Relaxed structures: KOsOBr4

In KOsOBr4, every K atom was replaced by Na, Rb or Cs. Each began in the structure of KOsOBr4, and the atoms and the lattice relaxed within its symmetry.

NaOsOBr4 (C2/m), relaxed in rev-vdW-DF2 (VASP):
{"group": "C2/m", "cell": {"a": 12.94, "b": 3.709, "c": 7.271, "beta": 107.1}, "sites": [["Br", "4i", 0.139, 0.5, 0.3198], ["Br", "4i", 0.1452, 0.5, 0.8201], ["Na", "2a", 0, 0, 0], ["O", "2c", 0, 0, 0.5], ["Os", "2d", 0, 0.5, 0.5]]}

RbOsOBr4 (C2/m), relaxed in rev-vdW-DF2 (VASP):
{"group": "C2/m", "cell": {"a": 12.904, "b": 3.737, "c": 8.02, "beta": 108.95}, "sites": [["Br", "4i", 0.1431, 0.5, 0.3503], ["Br", "4i", 0.1518, 0.5, 0.797], ["O", "2c", 0, 0, 0.5], ["Os", "2d", 0, 0.5, 0.5], ["Rb", "2a", 0, 0, 0]]}

RbOsOBr4 (C2/m), held on the lattice of KOsOBr4, relaxed in r2SCAN+D3(BJ) (VASP):
{"group": "C2/m", "cell": {"a": 13.012, "b": 3.704, "c": 7.691, "beta": 107.87}, "sites": [["Br", "4i", 0.1433, 0.5, 0.3472], ["Br", "4i", 0.1501, 0.5, 0.8005], ["O", "2c", 0, 0, 0.5], ["Os", "2d", 0, 0.5, 0.5], ["Rb", "2a", 0, 0, 0]]}

RbOsOBr4 (C2/m), held on the lattice of KOsOBr4, relaxed in rev-vdW-DF2 (VASP):
{"group": "C2/m", "cell": {"a": 12.942, "b": 3.73, "c": 7.663, "beta": 107.8}, "sites": [["Br", "4i", 0.1454, 0.5, 0.3461], ["Br", "4i", 0.1519, 0.5, 0.8031], ["O", "2c", 0, 0, 0.5], ["Os", "2d", 0, 0.5, 0.5], ["Rb", "2a", 0, 0, 0]]}
